Relaxed structures: amorphous SiO2/HfO2 with an oxide layer of 75% Ti and 25% Ra

Each slab has the added oxide between SiO2 below and HfO2 above. Learned potentials melted, quenched and relaxed it. DFT then relaxed only its middle, for up to 12 steps.

A slab (Hf24O110Ra2Si24Ti6), relaxed in r2SCAN:
166
Lattice="10.5 0 0 0 10.5 0 0 0 29" pbc="T T F"
O 7.487 4.775 5.096
O 4.785 4.361 5.205
O 6.222 2.207 5.368
O 9.976 4.324 5.529
O 2.153 3.563 5.565
O 9.567 6.902 5.561
Si 6.265 3.812 5.654
O 1.538 8.068 5.781
O 0.274 1.742 5.854
Si 8.825 5.439 5.858
O 9.984 9.557 5.95
O 6.051 10.086 5.928
O 8.296 1.01 6.021
Si 0.625 3.317 6.099
Si 3.409 4.463 6.088
O 2.889 5.972 6.109
O 4.306 8.141 6.185
Si 10.488 8.053 6.299
Si 9.77 0.587 6.442
Si 6.728 1.001 6.351
Si 2.859 7.511 6.549
Si 5.507 8.925 6.931
O 6.395 3.799 7.274
O 8.242 5.737 7.345
O 6.797 7.999 7.369
O 3.838 4.085 7.622
O 0.604 3.731 7.653
O 9.853 0.628 8.049
O 6.477 1.127 7.979
O 0.049 7.833 7.95
O 2.609 7.785 8.133
Si 7.15 6.618 8.162
O 4.895 9.647 8.249
Si 5.287 4.387 8.284
O 5.663 5.964 8.35
Si 1.26 8.038 8.985
Si 5.521 0.378 9.1
Si 0.166 4.014 9.185
Si 0.204 0.408 9.443
O 9.869 5.382 9.502
O 7.84 7.035 9.546
O 4.202 1.2 9.592
O 0.974 9.5 9.551
O 5.539 3.673 9.691
O 1.517 1.354 9.802
O 9.743 2.88 9.835
O 1.558 4.088 9.934
O 3.681 5.489 10.302
O 1.459 7.1 10.281
Si 8.704 6 10.436
O 6.322 10.378 10.424
O 9.533 0.501 10.572
Si 2.94 1.292 10.606
O 7.43 2.345 10.83
O 7.635 4.897 10.928
Si 9.012 1.998 10.978
Si 6.551 3.701 10.952
Si 2.736 4.268 10.961
Si 2.769 6.625 11.094
O 3.152 2.759 11.39
O 2.974 0.052 11.662
O 9.335 6.783 11.687
O 3.477 7.886 11.758
Si 6.596 10.018 11.998
O 2.261 5.386 12.129
O 7.612 8.768 12.073
O 5.593 3.86 12.235
O 9.461 2.205 12.51
Si 3.621 9.331 12.555
O 5.199 9.596 12.692
Si 8.704 7.821 12.793
O 7.199 0.727 12.914
O 9.978 8.656 13.345
Ti 4.65 3.521 13.808
O 8.026 3.851 13.786
Ti 8.256 1.843 13.893
O 7.965 6.851 13.884
O 2.928 9.113 13.989
O 1.44 1.134 14.061
O 2.876 3.642 14.282
Ti 0.253 10.156 14.265
O 5.244 2.067 14.549
Ti 7.339 5.222 14.572
Ra 1.153 6.195 14.577
O 9.316 0.64 14.754
O 5.566 4.623 15.019
Ti 1.878 2.37 15.299
O 0.233 3.327 15.614
O 0.836 9.29 15.651
O 7.75 2.409 15.889
Hf 2.856 9.11 16.088
O 8.079 5.059 16.225
Hf 5.646 2.72 16.493
O 3.311 7.248 16.544
Ti 9.22 3.301 16.612
O 1.727 1.142 16.651
O 3.65 2.708 16.745
O 0.167 6.534 16.745
O 4.252 10.297 16.725
O 5.988 6.821 17.763
O 5.947 4.2 17.935
O 9.609 2.122 18.023
O 2.099 9.694 18.004
O 9.468 9.736 17.988
Hf 0.422 0.516 18.132
O 5.639 1.589 18.106
Hf 4.106 6.123 18.113
Hf 3.478 1.105 18.181
O 9.342 4.499 18.17
O 2.241 5.121 18.238
Hf 7.527 5.697 18.161
Hf 0.341 6.013 18.506
Ra 6.13 9.385 18.579
O 8.752 7.044 18.933
O 1.666 1.992 19.043
O 3.805 7.539 19.331
Hf 5.843 3.145 19.735
Hf 2.444 3.711 19.737
O 0.774 7.575 19.66
Hf 9.42 8.811 19.725
O 4.001 2.385 19.776
Hf 9.132 3.266 19.81
Hf 2.419 8.828 19.791
O 3.844 10.276 19.944
O 7.564 2.177 19.962
O 7.579 4.734 20.041
O 4.231 4.875 20.021
O 0.565 10.18 20.11
O 0.534 4.514 20.182
O 7.869 9.886 20.273
O 2.385 3.635 21.828
O 5.888 3.631 21.826
O 9.383 3.633 21.825
O 2.39 8.884 21.832
O 5.883 8.883 21.826
O 9.384 8.882 21.828
O 2.385 0.912 22.024
O 5.883 0.911 22.025
O 9.385 0.909 22.022
O 2.386 6.162 22.022
O 5.886 6.16 22.02
O 9.386 6.161 22.023
Hf 0.635 5.05 22.31
Hf 4.135 5.048 22.308
Hf 7.634 5.048 22.309
Hf 0.635 10.299 22.313
Hf 4.134 10.297 22.314
Hf 7.633 10.298 22.31
Hf 2.385 2.385 23.412
Hf 5.885 2.385 23.413
Hf 9.384 2.386 23.41
Hf 2.387 7.633 23.414
Hf 5.886 7.634 23.41
Hf 9.386 7.634 23.413
O 0.634 1.24 23.837
O 4.133 1.238 23.839
O 7.635 1.239 23.835
O 0.632 3.681 23.784
O 4.136 3.68 23.784
O 7.635 3.682 23.787
O 0.636 6.489 23.837
O 4.137 6.487 23.835
O 7.636 6.489 23.834
O 0.634 8.93 23.788
O 4.138 8.929 23.79
O 7.632 8.931 23.785

A slab (Hf24O110Ra2Si24Ti6), relaxed in r2SCAN:
166
Lattice="10.5 0 0 0 10.5 0 0 0 29" pbc="T T F"
O 8.751 1.072 5.135
O 0.899 1.515 5.252
O 9.747 3.645 5.343
O 7.981 8.925 5.413
O 6.188 0.344 5.613
O 9.071 6.394 5.619
O 3.649 1.097 5.667
Si 9.928 2.061 5.723
Si 7.746 10.481 5.852
O 7.373 4.471 5.991
Si 8.949 4.845 6.124
Si 2.13 1.106 6.25
Si 8.864 7.868 6.294
O 10.311 8.581 6.373
Si 5.07 1.144 6.465
O 5.533 2.681 6.631
O 1.906 10.106 6.827
Si 6.373 3.944 7.142
O 9.815 1.931 7.352
O 2.064 2.247 7.384
O 8.029 0.079 7.458
O 5.334 5.141 7.483
Si 0.784 9.171 7.51
O 9.45 4.824 7.681
O 8.181 7.773 7.779
O 4.922 0.519 7.965
O 1.421 7.861 8.196
Si 9.256 0.728 8.291
O 7.304 3.575 8.436
O 10.433 10.126 8.522
O 3.167 4.187 8.632
Si 2.384 2.801 8.847
Si 4.35 5.271 8.751
O 3.718 6.763 8.831
Si 8.531 4.47 8.97
Si 7.976 7.425 9.315
Si 2.41 7.492 9.427
Si 4.652 1.103 9.483
O 3.116 1.602 9.613
O 8.057 5.852 9.6
O 1.129 3.27 9.694
O 8.839 1.033 9.835
O 5.532 2.377 9.929
O 6.577 7.848 10.005
O 5.189 4.955 10.108
O 9.213 8.163 10.052
O 9.179 3.649 10.156
O 2.922 8.828 10.156
O 1.645 6.588 10.537
O 4.83 0.005 10.634
Si 0.09 3.451 10.876
Si 5.434 3.623 10.99
Si 3.902 9.373 11.311
Si 9.327 0.985 11.403
Si 6.381 7.63 11.636
Si 9.28 8.498 11.624
O 0.034 2.049 11.679
O 0.317 4.739 11.811
O 9.84 10 11.829
O 6.774 3.602 11.902
Si 0.918 6.243 11.938
O 4.134 3.415 11.981
O 4.976 8.387 11.979
O 7.777 8.397 12.228
O 10.248 7.35 12.286
O 8.16 1.436 12.414
O 6.407 6.263 12.387
O 2.883 9.865 12.487
Si 7.26 2.604 13.09
O 1.893 6.129 13.219
O 5.873 1.765 13.483
Ti 4.111 2.997 13.737
Si 3.023 10.119 14.077
O 3.502 1.198 14.294
O 8 3.333 14.347
Ra 7.72 6.473 14.443
O 7.184 9.88 14.391
Ti 5.636 0.237 14.577
O 5.329 3.964 14.587
O 4.365 9.399 14.656
O 2.82 3.885 14.83
Ti 1.512 5.467 14.899
O 1.726 9.792 14.993
O 10.495 4.489 15.157
O 0.485 7.115 15.235
O 9.229 8.983 15.858
Ti 8.08 10.432 15.926
O 9.155 1.356 15.959
Ti 0.503 8.695 15.966
Hf 9.097 3.475 16.126
O 6.207 0.842 16.165
Hf 4.385 4.728 16.189
O 2.73 6.015 16.218
O 5.822 6.088 16.341
Ra 2.378 1.508 16.86
O 4.605 3.046 17.433
O 8.483 4.979 17.427
O 0.076 2.891 17.522
O 0.785 7.958 17.703
O 0.417 0.001 17.765
O 7.76 2.559 17.825
O 7.856 10.413 17.837
O 4.07 7.973 17.946
O 7.689 7.59 18.005
O 0.736 5.464 18.054
O 4.384 0.129 18.196
Hf 5.977 1.389 18.221
O 4.176 5.426 18.201
Hf 5.79 6.855 18.24
Hf 9.448 1.333 18.31
Hf 2.461 6.645 18.295
Hf 9.528 6.633 18.277
O 2.396 2.899 19.225
Hf 0.701 3.961 19.405
Hf 7.757 4.002 19.392
Ti 4 9.303 19.418
Hf 0.775 9.368 19.439
Hf 4.112 3.866 19.457
Hf 7.701 9.17 19.5
O 5.938 2.924 19.632
O 9.564 8.119 19.64
O 5.82 8.379 19.645
O 6.274 5.511 19.727
O 2.394 8.097 19.704
O 9.473 2.834 19.769
O 2.463 0.036 19.894
O 9.493 0.124 19.933
O 6.392 0.339 19.889
O 2.454 5.354 19.935
O 9.394 5.418 19.891
O 4.254 4.249 21.542
O 0.762 4.256 21.545
O 7.755 4.25 21.54
O 0.754 9.506 21.54
O 4.256 9.501 21.538
O 7.76 9.499 21.538
O 0.757 1.534 21.731
O 4.257 1.527 21.734
O 7.759 1.526 21.734
O 0.759 6.782 21.734
O 4.257 6.776 21.736
O 7.759 6.776 21.735
Hf 2.505 0.415 22.02
Hf 6.007 0.413 22.021
Hf 9.509 0.414 22.023
Hf 2.507 5.663 22.029
Hf 6.007 5.663 22.025
Hf 9.509 5.665 22.024
Hf 0.758 3 23.126
Hf 4.256 2.998 23.125
Hf 7.758 2.998 23.123
Hf 4.258 8.249 23.122
Hf 7.759 8.249 23.123
Hf 0.758 8.252 23.124
O 2.505 1.85 23.549
O 6.008 1.85 23.548
O 2.507 4.293 23.505
O 6.006 4.291 23.498
O 9.505 4.292 23.495
O 6.008 7.101 23.548
O 2.506 9.544 23.492
O 6.007 9.542 23.494
O 9.506 9.543 23.498
O 9.509 1.851 23.551
O 2.507 7.103 23.552
O 9.509 7.101 23.551

A slab (Hf24O110Ra2Si24Ti6), relaxed in r2SCAN:
166
Lattice="10.5 0 0 0 10.5 0 0 0 30" pbc="T T F"
O 8.5 3.417 5.266
O 6.526 1.433 5.784
Si 7.221 2.867 6.186
O 3.839 0.305 6.354
O 5.876 3.805 6.399
Si 9.366 3.855 6.655
Si 5.399 0.698 6.751
O 9.153 5.465 6.808
O 0.466 3.497 6.875
O 6.089 9.77 7.018
O 1.533 9.385 7.205
Si 2.679 0.043 7.502
O 8.234 2.994 7.538
O 3.312 3.668 7.499
O 7.688 7.738 7.596
O 1.906 1.447 7.734
Si 4.943 3.433 7.709
Si 1.785 3.06 7.801
O 5.182 1.82 7.941
Si 8.811 6.591 7.929
O 10.291 7.312 8.121
Si 6.584 8.789 8.186
Si 1.046 8.331 8.384
O 2.461 7.602 8.827
O 5.242 8.067 8.808
O 3.459 9.999 8.848
O 5.672 4.279 8.889
O 8.081 5.749 9.126
O 7.314 9.8 9.235
O 1.367 3.552 9.297
Si 3.756 8.474 9.38
O 0.505 9.265 9.598
Si 6.834 4.971 9.796
O 3.458 3.834 10.735
O 7.623 4.062 10.84
Si 7.446 9.41 10.828
Si 1.834 3.554 10.859
O 5.606 5.752 10.858
O 6.8 7.916 10.916
O 0.096 7.131 10.956
O 4.075 8.089 10.962
Si 10.466 8.755 11.03
O 8.968 9.291 11.205
Si 5.428 7.365 11.545
O 1.148 4.801 11.611
O 1.54 2.177 11.659
Si 4.514 4.557 11.683
O 6.671 10.302 11.922
Si 0.544 6.184 12.193
O 0.759 9.323 12.248
O 5.588 3.534 12.253
Si 7.221 3.521 12.317
O 7.783 2.046 12.44
O 3.88 5.628 12.627
O 9.692 5.908 12.997
O 1.608 6.981 13.134
O 5.614 7.53 13.139
O 2.628 0.089 13.233
Si 7.06 0.791 13.174
Si 1.875 1.529 13.158
O 7.702 4.42 13.537
O 3.131 2.492 13.637
Ti 1.77 9.07 13.785
O 5.701 1.311 13.868
O 0.575 1.499 14.136
O 8.176 0.18 14.17
Si 8.763 5.45 14.228
Hf 3.159 6.329 14.37
Si 4.418 2.04 14.592
O 7.791 6.74 14.592
Si 6.247 7.217 14.613
O 3.161 8.227 14.699
O 0.482 9.437 15.023
O 4.768 3.56 15.104
O 5.309 5.965 15.134
Ti 9.656 0.501 15.237
O 1.877 5.314 15.333
O 9.633 4.972 15.458
O 6.274 8.396 15.692
O 3.922 1.193 15.814
Si 5.55 4.552 16.106
O 9.303 2.02 16.17
O 7.018 3.941 16.314
O 9.734 7.462 16.381
Ti 0.5 5.966 16.458
Ra 1.798 2.626 16.618
O 9.035 9.923 16.743
Hf 7.909 8.071 16.899
Ti 0.462 8.887 17.012
O 1.552 7.424 17.11
O 1.221 0 17.237
Ti 8.136 2.862 17.365
O 4.747 4.973 17.412
O 0.881 4.809 17.732
O 7.678 6.359 17.718
Ra 4.758 10.294 17.736
O 7.347 1.4 18.099
O 9.128 3.645 18.694
O 7.186 8.986 18.658
O 2.884 1.392 18.88
O 10.189 9.069 18.923
O 10.17 1.265 19.024
O 2.772 9.165 19
Hf 8.562 0.069 19.144
O 6.526 3.959 19.089
O 3.106 4 19.203
Ti 4.813 5.052 19.305
Hf 1.407 0.153 19.373
O 10.071 6.22 19.358
Hf 1.581 5.446 19.525
Hf 8.111 5.441 19.452
O 3.471 6.429 19.584
O 6.063 6.397 19.837
O 4.988 1.525 20.505
Hf 3.205 2.509 20.541
O 8.236 1.505 20.634
Hf 6.56 2.676 20.648
Hf 10.005 2.684 20.563
Hf 10.103 7.843 20.62
Hf 3.028 8.127 20.597
Hf 6.698 8.148 20.578
O 1.328 1.626 20.884
O 1.048 4.15 20.93
O 1.382 6.908 20.923
O 8.286 6.897 20.901
O 8.39 9.422 20.948
O 4.848 4.092 21.046
O 4.884 8.985 20.977
O 8.353 4.078 21.101
O 1.282 9.398 21.078
O 3.072 2.937 22.711
O 6.569 2.941 22.714
O 10.075 2.944 22.71
O 3.074 8.189 22.702
O 6.574 8.192 22.707
O 10.073 8.194 22.71
O 3.075 0.215 22.905
O 6.575 0.22 22.899
O 10.075 0.22 22.897
O 3.073 5.463 22.898
O 6.575 5.467 22.901
O 10.072 5.471 22.908
Hf 4.823 4.348 23.192
Hf 1.32 4.352 23.193
Hf 8.324 4.355 23.195
Hf 1.324 9.603 23.189
Hf 4.825 9.602 23.189
Hf 8.325 9.603 23.189
Hf 3.074 1.686 24.295
Hf 6.575 1.685 24.295
Hf 10.075 1.687 24.291
Hf 3.075 6.936 24.286
Hf 6.575 6.939 24.29
Hf 10.074 6.941 24.295
O 1.323 0.537 24.718
O 4.827 0.539 24.716
O 8.325 0.538 24.717
O 1.32 2.979 24.667
O 4.819 2.981 24.671
O 8.326 2.979 24.665
O 1.326 5.79 24.719
O 4.824 5.79 24.712
O 8.322 5.791 24.724
O 1.326 8.231 24.661
O 4.823 8.231 24.66
O 8.323 8.233 24.663

A slab (Hf24O110Ra2Si24Ti6), relaxed in r2SCAN:
166
Lattice="10.5 0 0 0 10.5 0 0 0 29" pbc="T T F"
O 1.021 2.878 5.244
O 8.848 3.365 5.224
O 9.662 0.844 5.374
O 3.728 3.622 5.409
O 1.872 5.429 5.431
O 8.934 8.699 5.371
O 8.555 5.945 5.453
O 5.6 1.878 5.712
O 6.349 4.383 5.706
Si 10.038 2.383 5.764
Si 2.183 3.877 5.839
Si 7.954 4.515 5.97
O 3.03 7.819 6.058
Si 8.817 10.15 6.106
Si 5.149 3.364 6.157
Si 9.135 7.288 6.173
O 4.617 9.996 6.226
O 7.244 10.468 6.223
Si 1.817 6.752 6.386
O 0.26 7.228 6.35
Si 5.798 0.552 6.602
Si 4.233 8.568 6.893
O 5.679 7.827 7.088
O 10.024 2.492 7.392
O 2.139 3.711 7.46
O 8.223 7.359 7.532
O 8.171 4.303 7.585
O 9.385 9.998 7.607
O 4.959 3.397 7.785
O 2.187 6.271 7.897
O 5.723 0.973 8.185
Si 9.48 3.697 8.334
Si 6.803 7.678 8.257
O 0.044 4.913 8.436
O 3.749 8.803 8.407
O 1.15 9.013 8.405
Si 1.66 4.864 8.492
Si 5.265 2.326 8.942
Si 10.202 9.527 8.888
O 7.003 8.988 9.217
O 6.19 6.569 9.29
Si 2.46 8.949 9.346
O 3.88 1.947 9.621
O 9.266 3.15 9.828
O 9.434 8.398 9.808
O 10.304 0.306 9.886
O 2.2 4.557 9.982
O 6.269 2.919 10.075
O 2.48 10.329 10.168
O 2.31 7.774 10.431
Si 7.99 8.762 10.508
Si 3.197 1.098 10.785
Si 6.007 6.708 10.908
Si 9.78 0.218 11.419
Si 9.428 3.177 11.441
O 7.299 7.588 11.392
O 8.274 10.075 11.405
Si 6.458 3.67 11.508
O 6.014 5.218 11.482
O 4.64 7.378 11.491
O 2.361 2.256 11.576
Ti 1.954 4.226 11.787
Si 3.041 7.374 11.815
O 4.173 0.638 12.002
O 9.725 1.699 12.021
O 7.994 3.653 12.003
O 0.139 4.132 11.968
O 0.272 9.745 12.242
O 2.442 5.974 12.321
O 5.519 3.033 12.653
O 2.676 8.566 12.938
Ti 3.92 2.24 13.033
O 2.856 3.69 13.436
Si 1.287 9.402 13.435
O 2.03 0.236 13.965
O 5.282 8.847 14.434
Ti 3.928 9.957 14.374
O 4.231 1.366 14.591
O 0.582 8.567 14.595
O 8.131 8.559 14.81
O 0.442 2.014 15.442
Ra 1.014 5 15.409
Ra 5.226 4.662 15.468
Ti 6.588 8.325 15.725
Ti 9.643 8.509 15.775
Hf 2.294 1.384 15.852
O 3.348 9.996 16.046
O 9.2 0.005 16.09
O 8.509 2.762 16.14
O 3.215 6.314 16.122
O 9.576 6.74 16.1
Si 9.58 1.582 16.201
O 6.831 6.678 16.23
O 2.995 3.11 16.393
O 6.841 9.084 17.36
O 1.635 0.832 17.61
O 7.155 4.728 17.825
Hf 8.45 6.356 17.821
O 1.792 8.339 17.835
O 9.434 8.478 17.837
O 9.719 1.503 17.908
O 9.712 4.732 17.885
O 7.101 1.408 17.981
O 1.957 4.816 18.002
O 4.454 4.761 18.001
Hf 3.097 6.637 18.027
O 4.376 8.334 17.973
O 4.117 1.418 18.089
Hf 8.276 10.25 18.245
Hf 8.285 3.123 18.271
Ti 3.203 3.309 18.317
Hf 3.094 9.952 18.27
O 6.937 6.782 19.232
Hf 5.663 1.396 19.445
Hf 0.527 4.838 19.444
Hf 0.457 8.287 19.384
Hf 5.737 8.381 19.441
Hf 0.586 1.265 19.458
O 1.722 2.939 19.492
Hf 5.813 4.938 19.461
O 1.601 6.616 19.647
O 9.587 6.564 19.721
O 6.896 10.072 19.719
O 6.85 3.141 19.756
O 1.667 10.035 19.762
O 9.614 10.163 19.831
O 9.646 3.077 19.896
O 4.355 3.161 19.906
O 4.439 6.59 19.89
O 4.374 10.09 19.898
O 0.263 1.352 21.537
O 0.263 4.847 21.541
O 0.263 8.352 21.538
O 5.515 1.355 21.556
O 5.513 4.853 21.555
O 5.516 8.349 21.555
O 8.234 1.348 21.74
O 2.987 1.351 21.743
O 2.989 4.847 21.746
O 8.234 4.849 21.734
O 8.235 8.348 21.731
O 2.99 8.352 21.745
Hf 4.105 3.099 22.042
Hf 9.352 3.099 22.018
Hf 4.106 6.6 22.039
Hf 9.354 6.598 22.018
Hf 4.104 10.101 22.038
Hf 9.352 10.098 22.017
Hf 1.511 1.348 23.127
Hf 6.77 1.347 23.138
Hf 1.515 4.846 23.128
Hf 6.771 4.848 23.135
Hf 1.515 8.349 23.126
Hf 6.772 8.346 23.133
O 0.22 3.098 23.493
O 5.476 3.103 23.515
O 0.222 6.599 23.493
O 5.475 6.6 23.515
O 7.919 6.598 23.549
O 0.219 10.104 23.492
O 5.475 10.101 23.51
O 2.663 3.096 23.563
O 7.919 3.099 23.551
O 2.661 6.599 23.555
O 2.66 10.099 23.559
O 7.918 10.093 23.552

A slab (Hf24O110Ra2Si24Ti6), relaxed in r2SCAN:
166
Lattice="10.5 0 0 0 10.5 0 0 0 29" pbc="T T F"
O 0.058 4.29 5.08
O 0.013 8.662 5.072
O 9.067 2.102 5.188
O 8.322 10.027 5.151
O 1.52 6.485 5.323
O 8.272 7.332 5.346
O 2.605 4.09 5.445
O 2.578 8.879 5.412
O 6.614 1.457 5.47
O 8.034 4.657 5.542
Si 9.26 3.594 5.749
Si 9.034 8.709 5.721
Si 8.101 0.973 5.824
Si 1.323 4.971 5.819
Si 1.286 8.006 5.8
O 4.821 10.1 5.835
O 4.25 2.17 5.929
O 4.728 7.453 5.966
Si 5.319 1.043 6.325
O 4.949 4.838 6.268
Si 8.076 6.075 6.349
Si 3.943 8.838 6.262
Si 3.852 3.66 6.357
Si 5.199 6.271 6.972
O 6.773 6.34 7.233
O 9.126 8.83 7.346
O 8.233 0.871 7.447
O 9.481 3.463 7.366
O 1.112 4.947 7.448
O 9.29 6.03 7.431
O 1.049 8.034 7.413
O 3.565 8.89 7.841
O 5.707 0.946 7.915
O 3.523 3.583 7.917
Si 10.117 4.784 8.07
Si 10.39 8.672 8.348
O 4.507 6.543 8.419
Si 7.152 0.854 8.666
O 1.491 1.993 8.694
O 0.339 10.154 8.836
Si 4.274 8.032 9.005
Si 2.839 2.793 9.133
O 5.671 8.804 9.149
O 7.178 2.175 9.605
Si 0.551 1.016 9.663
O 10.193 4.673 9.657
O 10.186 7.807 9.691
O 7.596 10.147 9.678
O 3.705 1.638 9.89
O 9.674 1.785 9.982
O 2.803 3.995 10.255
Si 6.324 9.504 10.449
O 3.72 7.906 10.534
Si 8.311 2.142 10.774
O 5.493 0.27 11.062
O 1.212 0.767 11.119
Si 9.572 4.713 11.158
Si 10.061 7.429 11.248
Si 4.302 1.325 11.345
O 8.398 3.656 11.345
O 8.998 6.206 11.371
Si 3.784 4.354 11.471
O 4.956 5.469 11.533
O 6.374 8.316 11.552
O 4.601 2.934 11.927
O 0.988 6.869 11.865
Ti 4.844 7.349 11.879
O 7.905 1.177 11.973
O 9.505 8.625 12.168
O 0.235 4.446 12.267
O 3.469 0.563 12.516
O 2.795 4.908 12.635
Si 1.301 5.555 12.798
Ti 1.15 0.671 12.977
O 4.312 8.142 13.372
O 10.047 1.469 13.454
O 0.814 9.513 13.742
Si 9.848 8.761 13.771
Ti 4.43 10.017 13.843
Hf 7.874 1.099 13.938
Ti 5.414 3.694 13.862
O 6.113 0.072 14.056
O 6.992 2.946 14.143
O 1.818 1.864 14.173
O 1.35 5.911 14.368
O 9.604 7.354 14.544
O 8.828 9.778 14.506
O 4.335 2.63 14.619
O 4.967 5.307 14.694
Ti 0.147 2.319 15.124
O 9.942 3.984 15.128
O 3.532 10.399 15.26
Hf 3.132 5.621 15.552
O 8.932 1.529 15.716
Hf 10.07 5.819 15.77
O 2.108 3.789 15.889
Hf 3.105 1.785 16.001
O 2.906 7.378 16.335
O 0.911 1.22 16.49
Ti 9.381 10.249 16.519
Ra 6.64 7.405 16.585
O 7.877 9.634 17.041
O 4.809 1.762 17.137
O 8.683 5.627 17.172
O 0.935 5.983 17.227
O 0.078 8.888 17.221
O 3.684 5.108 17.462
O 2.557 2.376 17.906
Hf 1.717 4.217 17.918
Hf 1.793 7.955 17.965
Ra 7.672 2.556 18.056
O 3.147 9.389 18.152
O 9.488 0.566 18.253
O 0.048 3.305 18.427
Hf 0.837 1.378 18.734
O 5.24 7.291 18.843
O 8.139 7.624 18.853
Hf 4.332 1.954 19.034
Hf 4.201 5.629 19.345
Hf 9.065 5.946 19.293
Hf 9.46 9.117 19.251
O 5.569 0.367 19.528
O 5.161 3.701 19.535
O 0.143 7.466 19.503
Hf 4.545 9.1 19.471
O 2.701 7.022 19.73
O 2.694 1.14 19.838
O 2.488 4.355 19.782
O 0.699 10.139 19.768
O 7.701 4.448 19.878
O 8.304 1.506 20.772
O 0.465 2.067 20.871
O 0.13 5.285 21.011
O 3.377 9.444 21.013
O 8.429 6.379 21.136
O 8.601 9.21 21.191
O 5.012 5.594 21.252
O 5.917 8.968 21.333
Hf 1.805 0.417 21.533
Hf 1.52 3.763 21.497
Hf 6.504 4.075 21.518
Hf 6.946 0.314 21.601
O 5.809 2.153 21.673
Hf 1.412 7.024 21.755
O 0.954 8.993 21.869
O 2.833 2.313 22.024
Hf 7.083 7.497 22.28
Hf 9.503 1.998 22.443
O 2.448 5.219 22.504
O 8.137 3.494 22.565
Hf 9.292 5.306 22.66
Hf 4.291 9.133 22.736
Hf 9.676 9.277 22.902
O 7.014 5.569 22.967
O 2.995 7.547 22.962
O 0.324 0.549 23.054
O 8.326 0.455 23.109
Hf 4.418 1.904 23.106
O 0.1 3.687 23.086
Hf 4.302 5.806 23.067
O 10.375 6.966 23.146
O 5.61 0.214 23.226
O 3.097 0.196 23.266
O 5.38 7.519 23.5
O 4.749 3.854 23.581
O 8.142 8.255 23.673
